Relaxed structures: NaGaAs

One point defect at a time was put into NaGaAs: Na vacancy; Ga vacancy; Ga-on-As antisite. The perfect cell has 36 atoms. Its lattice was held, and the atoms relaxed.

NaGaAs (C2/m), relaxed in r2SCAN:
{"group": "C2/m", "cell": {"a": 9.752, "b": 4.005, "c": 7.217, "beta": 99.71}, "sites": [["As", "4i", 0.1769, 0, 0.7672], ["Ga", "4i", 0.117, 0.5, 0.9506], ["Na", "4i", 0.126, 0, 0.3418]]}

A neutral Na vacancy in NaGaAs (C2/m), 36-atom cell, spin-polarized, relaxed in r2SCAN:
35
Lattice="9.7518 0 0.0068 3.654 6.0081 7.1163 3.654 -6.0081 7.1163" pbc="T T T"
Ga 3.65 0 0.32
As 7.732 0 1.619
Na 5.686 -1.994 2.44
Na 5.686 1.994 2.44
Na 2.798 -1.927 4.586
Na 7.806 0 4.607
Na 2.798 1.927 4.586
As 10.541 -3.988 5.484
As 5.646 -1.994 5.48
As 10.568 0 5.514
As 5.646 1.994 5.48
As 10.541 3.988 5.484
Ga 4.859 -4.017 6.794
Ga 9.757 -1.983 6.793
Ga 4.859 0 6.793
Ga 9.757 1.983 6.793
Ga 4.859 4.017 6.794
Ga 12.204 -4.014 7.489
Ga 7.332 -2.009 7.465
Ga 12.188 0 7.499
Ga 7.332 2.009 7.465
Ga 12.204 4.014 7.489
As 6.535 -4.01 8.725
As 6.535 4.01 8.725
As 11.406 -2.014 8.806
As 6.531 0 8.767
As 11.406 2.014 8.806
Na 14.219 -2.076 9.562
Na 9.343 0 9.55
Na 14.219 2.076 9.562
Na 11.369 -2 11.841
Na 6.468 0 11.799
Na 11.369 2 11.841
As 9.274 0 12.573
Ga 13.395 0 13.896

A neutral Na vacancy in NaGaAs (C2/m), 36-atom cell, spin-polarized, relaxed in PBEsol:
35
Lattice="9.7232 0 0.0073 3.6436 5.9896 7.1173 3.6436 -5.9896 7.1173" pbc="T T T"
Ga 3.632 0 0.313
As 7.744 0 1.623
Na 5.673 -1.985 2.437
Na 5.673 1.985 2.437
Na 2.803 -1.925 4.586
Na 7.787 0 4.606
Na 2.803 1.925 4.586
As 10.495 -3.972 5.486
As 5.627 -1.983 5.471
As 10.536 0 5.485
As 5.627 1.983 5.471
As 10.495 3.972 5.486
Ga 4.853 -3.996 6.799
Ga 9.732 -1.964 6.802
Ga 4.845 0 6.802
Ga 9.732 1.964 6.802
Ga 4.853 3.996 6.799
Ga 12.159 -3.988 7.477
Ga 7.307 -1.994 7.461
Ga 12.145 0 7.486
Ga 7.307 1.994 7.461
Ga 12.159 3.988 7.477
As 6.523 -3.995 8.73
As 6.523 3.995 8.73
As 11.379 -2.002 8.817
As 6.509 0 8.786
As 11.379 2.002 8.817
Na 14.172 -2.066 9.572
Na 9.305 0 9.559
Na 14.172 2.066 9.572
Na 11.333 -1.994 11.841
Na 6.442 0 11.804
Na 11.333 1.994 11.841
As 9.234 0 12.574
Ga 13.37 0 13.917

A neutral Ga vacancy in NaGaAs (C2/m), 36-atom cell, spin-polarized, relaxed in r2SCAN:
35
Lattice="9.7518 0 0.0068 3.654 6.0081 7.1163 3.654 -6.0081 7.1163" pbc="T T T"
As 7.782 0 1.667
Na 5.64 -1.972 2.416
Na 10.671 0 2.408
Na 5.64 1.972 2.416
Na 2.864 -2.037 4.652
Na 7.699 0 4.742
Na 2.864 2.037 4.652
As 10.491 -3.974 5.487
As 5.656 -2.018 5.464
As 10.526 0 5.481
As 5.656 2.018 5.464
As 10.491 3.974 5.487
Ga 4.859 0 6.744
Ga 4.98 -4.11 6.785
Ga 9.702 -1.973 6.837
Ga 9.702 1.973 6.837
Ga 4.98 4.11 6.785
Ga 12.304 -3.945 7.489
Ga 7.261 -2.037 7.494
Ga 12.187 0 7.471
Ga 7.261 2.037 7.494
Ga 12.304 3.945 7.489
As 6.459 0 8.718
As 6.511 -3.987 8.772
As 11.383 -1.99 8.792
As 11.383 1.99 8.792
As 6.511 3.987 8.772
Na 14.203 -2.034 9.543
Na 9.26 0 9.529
Na 14.203 2.034 9.543
Na 6.446 0 11.659
Na 11.296 -1.878 11.904
Na 11.296 1.878 11.904
As 9.139 0 12.431
Ga 13.797 0 13.841

A neutral Ga vacancy in NaGaAs (C2/m), 36-atom cell, spin-polarized, relaxed in PBEsol:
35
Lattice="9.7232 0 0.0073 3.6436 5.9896 7.1173 3.6436 -5.9896 7.1173" pbc="T T T"
As 7.772 0 1.666
Na 5.636 -1.976 2.408
Na 10.633 0 2.406
Na 5.636 1.976 2.408
Na 2.866 -2.024 4.655
Na 7.703 0 4.719
Na 2.866 2.024 4.655
As 5.649 -2.006 5.443
As 10.517 0 5.439
As 5.649 2.006 5.443
As 10.467 -3.95 5.484
As 10.467 3.95 5.484
Ga 4.944 -4.068 6.799
Ga 9.687 -1.943 6.827
Ga 4.829 0 6.752
Ga 9.687 1.943 6.827
Ga 4.944 4.068 6.799
Ga 12.248 -3.917 7.494
Ga 7.263 -2.017 7.455
Ga 12.152 0 7.474
Ga 7.263 2.017 7.455
Ga 12.248 3.917 7.494
As 6.423 0 8.739
As 6.493 -3.957 8.773
As 11.333 -1.97 8.816
As 11.333 1.97 8.816
As 6.493 3.957 8.773
Na 14.133 -2.024 9.563
Na 9.213 0 9.559
Na 14.133 2.024 9.563
Na 6.429 0 11.679
Na 11.275 -1.865 11.911
Na 11.275 1.865 11.911
As 9.116 0 12.474
Ga 13.754 0 13.841

A neutral Ga-on-As antisite in NaGaAs (C2/m), 36-atom cell, spin-polarized, relaxed in r2SCAN:
36
Lattice="9.7518 0 0.0068 3.654 6.0081 7.1163 3.654 -6.0081 7.1163" pbc="T T T"
Ga 3.691 0 0.343
As 7.676 0 1.671
Na 10.507 0 2.341
Na 5.684 -2.043 2.455
Na 5.684 2.043 2.455
Na 7.65 0 4.645
Na 2.831 -2.006 4.674
Na 2.831 2.006 4.674
Ga 10.452 0 5.324
As 10.57 -4.032 5.482
As 5.647 -2.012 5.512
As 5.647 2.012 5.512
As 10.57 4.032 5.482
Ga 9.821 -1.969 6.741
Ga 9.821 1.969 6.741
Ga 4.852 -4.024 6.794
Ga 4.815 0 6.785
Ga 4.852 4.024 6.794
Ga 12.052 0 7.367
Ga 12.193 -4.01 7.502
Ga 7.35 -1.993 7.468
Ga 7.35 1.993 7.468
Ga 12.193 4.01 7.502
As 6.548 -4.014 8.772
As 11.422 -2.018 8.825
As 6.535 0 8.757
As 11.422 2.018 8.825
As 6.548 4.014 8.772
Na 9.373 0 9.534
Na 14.226 -2.018 9.565
Na 14.226 2.018 9.565
Na 11.4 -2.018 11.844
Na 6.518 0 11.794
Na 11.4 2.018 11.844
As 9.318 0 12.581
Ga 13.395 0 13.899

A neutral Ga-on-As antisite in NaGaAs (C2/m), 36-atom cell, spin-polarized, relaxed in PBEsol:
36
Lattice="9.7232 0 0.0073 3.6436 5.9896 7.1173 3.6436 -5.9896 7.1173" pbc="T T T"
Ga 3.674 0 0.331
As 7.652 0 1.667
Na 10.466 0 2.343
Na 5.662 -2.042 2.463
Na 5.662 2.042 2.463
Na 7.619 0 4.639
Na 7.726 -3.968 4.725
Na 2.836 -1.977 4.666
Na 2.836 1.977 4.666
Na 7.726 3.968 4.725
Ga 10.401 0 5.304
As 10.535 -4.001 5.47
As 5.627 -2.003 5.512
As 5.627 2.003 5.512
As 10.535 4.001 5.47
Ga 4.848 -4.013 6.798
Ga 9.781 -1.961 6.78
Ga 4.813 0 6.815
Ga 9.781 1.961 6.78
Ga 4.848 4.013 6.798
Ga 12.024 0 7.328
Ga 12.155 -3.993 7.486
Ga 7.318 -1.985 7.475
Ga 7.318 1.985 7.475
Ga 12.155 3.993 7.486
As 6.532 -4.01 8.78
As 11.399 -2.005 8.823
As 6.536 0 8.787
As 11.399 2.005 8.823
As 6.532 4.01 8.78
Na 9.348 0 9.55
Na 14.188 -2.01 9.564
Na 14.188 2.01 9.564
Na 6.504 0 11.801
As 9.292 0 12.573
Ga 13.36 0 13.902
